Relaxed surfaces of SrV4O10 (P-1)

Miller indices refer to the conventional cell with roughly a = 6.1 Å, b = 7.3 Å, c = 9.0 Å, alpha = 89.9°, beta = 87.9°, gamma = 72.6°. A slab's termination, or an adsorbate's site, needn't be the most stable one. Unless it was free, the lattice is the bulk crystal's, which may come from another functional.

A (001) slab with H2O added as an adsorbate (H2O21Sr2V8, net moment 4 μB), relaxed in r2SCAN+U with the first 10 atoms held:
33
Lattice="6.1552 0 0 2.1936 7.0042 0 0 0 22.7241" pbc="T T F"
O 5.517 0.235 6.517
O 6.531 3.774 6.458
O 5.034 6.136 6.588
O 3.019 4.902 6.654
O 1.91 1.328 6.807
O 3.957 2.678 6.784
V 4.989 4.29 7.035
V 3.763 0.748 7.128
V 2.104 3.262 7.116
V 3.097 6.719 7.062
O 5.188 4.384 8.632
O 1.91 3.387 8.739
O 2.945 6.69 8.701
O 3.868 0.547 8.756
Sr 7.099 5.488 9.951
Sr 1.954 1.335 10.29
O 6.124 0.156 11.5
O 7.164 3.431 11.472
O 3.886 2.435 11.588
O 5.189 6.314 11.56
V 5.956 0.122 13.139
V 6.976 3.564 13.094
V 4.097 2.551 13.179
V 5.32 6.073 13.187
O 5.124 4.136 13.424
O 7.18 5.502 13.364
O 6.055 1.94 13.566
O 4.074 0.719 13.681
O 3.498 6.604 13.731
O 2.552 3.062 13.773
O 5.363 5.99 15.561
H 4.415 5.936 15.728
H 5.577 6.924 15.676

A (001) slab with H2O added as an adsorbate (H2O21Sr2V8, net moment 4 μB), relaxed in r2SCAN+U with the first 10 atoms held:
33
Lattice="6.1552 0 0 2.1936 7.0042 0 0 0 22.7241" pbc="T T F"
O 5.517 0.235 6.517
O 6.531 3.774 6.458
O 5.034 6.136 6.588
O 3.019 4.902 6.654
O 1.91 1.328 6.807
O 3.957 2.678 6.784
V 4.989 4.29 7.035
V 3.763 0.748 7.128
V 2.104 3.262 7.116
V 3.097 6.719 7.062
O 5.188 4.378 8.632
O 1.906 3.391 8.741
O 2.947 6.694 8.701
O 3.868 0.547 8.754
Sr 7.116 5.467 9.945
Sr 1.936 1.369 10.286
O 5.178 6.297 11.445
O 6.114 0.163 11.509
O 3.879 2.447 11.545
O 7.185 3.438 11.569
V 5.957 0.117 13.146
V 4.101 2.542 13.139
V 5.287 6.097 13.068
V 6.952 3.594 13.194
O 5.092 4.167 13.38
O 7.147 5.537 13.384
O 4.02 0.704 13.613
O 6.025 1.921 13.605
O 3.537 6.602 13.708
O 2.606 3.058 13.779
H 1.721 3.52 15.638
O 6.922 3.656 15.559
H 6.544 2.781 15.707

A (001) slab with NH3 added as an adsorbate (H3NO20Sr2V8, net moment 4 μB), relaxed in r2SCAN+U with the first 10 atoms held:
34
Lattice="6.1552 0 0 2.1936 7.0042 0 0 0 22.7241" pbc="T T F"
O 5.517 0.235 6.517
O 6.531 3.774 6.458
O 5.034 6.136 6.588
O 3.019 4.902 6.654
O 1.91 1.328 6.807
O 3.957 2.678 6.784
V 4.989 4.29 7.035
V 3.763 0.748 7.128
V 2.104 3.262 7.116
V 3.097 6.719 7.062
O 5.189 4.38 8.632
O 1.914 3.406 8.741
O 2.936 6.681 8.698
O 3.876 0.543 8.755
Sr 7.077 5.459 9.993
Sr 1.942 1.359 10.249
O 6.035 0.261 11.446
O 5.032 6.274 11.429
O 7.023 3.316 11.46
O 3.685 2.452 11.802
V 5.838 0.115 13.068
V 6.859 3.558 13.078
O 7.088 5.454 13.052
V 5.19 6.072 13.053
V 4.032 2.531 13.383
O 5.913 1.953 13.537
O 5.073 4.232 13.612
O 3.972 0.543 13.742
O 3.398 6.599 13.661
O 2.15 3.16 13.841
N 3.975 2.561 15.693
H 3.294 1.865 15.972
H 3.66 3.471 16.003
H 4.863 2.346 16.129

A (001) slab with NH3 added as an adsorbate (H3NO20Sr2V8, net moment 4 μB), relaxed in r2SCAN+U with the first 10 atoms held:
34
Lattice="6.1552 0 0 2.1936 7.0042 0 0 0 22.7241" pbc="T T F"
O 5.517 0.235 6.517
O 6.531 3.774 6.458
O 5.034 6.136 6.588
O 3.019 4.902 6.654
O 1.91 1.328 6.807
O 3.957 2.678 6.784
V 4.989 4.29 7.035
V 3.763 0.748 7.128
V 2.104 3.262 7.116
V 3.097 6.719 7.062
O 5.187 4.376 8.632
O 1.905 3.388 8.742
O 2.949 6.697 8.701
O 3.866 0.548 8.754
Sr 7.119 5.459 9.938
Sr 1.936 1.38 10.293
O 5.184 6.293 11.437
O 6.122 0.138 11.51
O 3.894 2.45 11.532
O 7.202 3.46 11.591
V 5.963 0.114 13.147
V 4.11 2.54 13.129
V 5.291 6.097 13.06
V 6.962 3.586 13.226
O 5.091 4.17 13.401
O 7.146 5.544 13.42
O 4.023 0.701 13.61
O 6.032 1.911 13.585
O 3.541 6.596 13.726
O 2.617 3.035 13.768
N 6.959 3.699 15.56
H 1.533 4.344 15.837
H 1.054 2.775 15.888
H 6.086 3.978 15.989
